Relaxed crystal structures

Y4Mo4O11 (Pbam), relaxed in r2SCAN:
{"group": "Pbam", "cell": {"a": 10.684, "b": 15.846, "c": 5.649}, "sites": [["Y", "4g", 0.0785, 0.0988, 0], ["Y", "4g", 0.1852, 0.7764, 0], ["Y", "4h", 0.0971, 0.2372, 0.5], ["Y", "4h", 0.1177, 0.923, 0.5], ["Mo", "4g", 0.0915, 0.4321, 0], ["Mo", "4h", 0.0825, 0.4404, 0.5], ["Mo", "8i", 0.1331, 0.5843, 0.2263], ["O", "4e", 0, 0, 0.2542], ["O", "4g", 0.0401, 0.6642, 0], ["O", "4g", 0.2436, 0.5137, 0], ["O", "4h", 0.0486, 0.6526, 0.5], ["O", "4h", 0.2293, 0.5241, 0.5], ["O", "8i", 0.0407, 0.8268, 0.2528], ["O", "8i", 0.1856, 0.3637, 0.2589], ["O", "8i", 0.226, 0.1739, 0.2371]]}
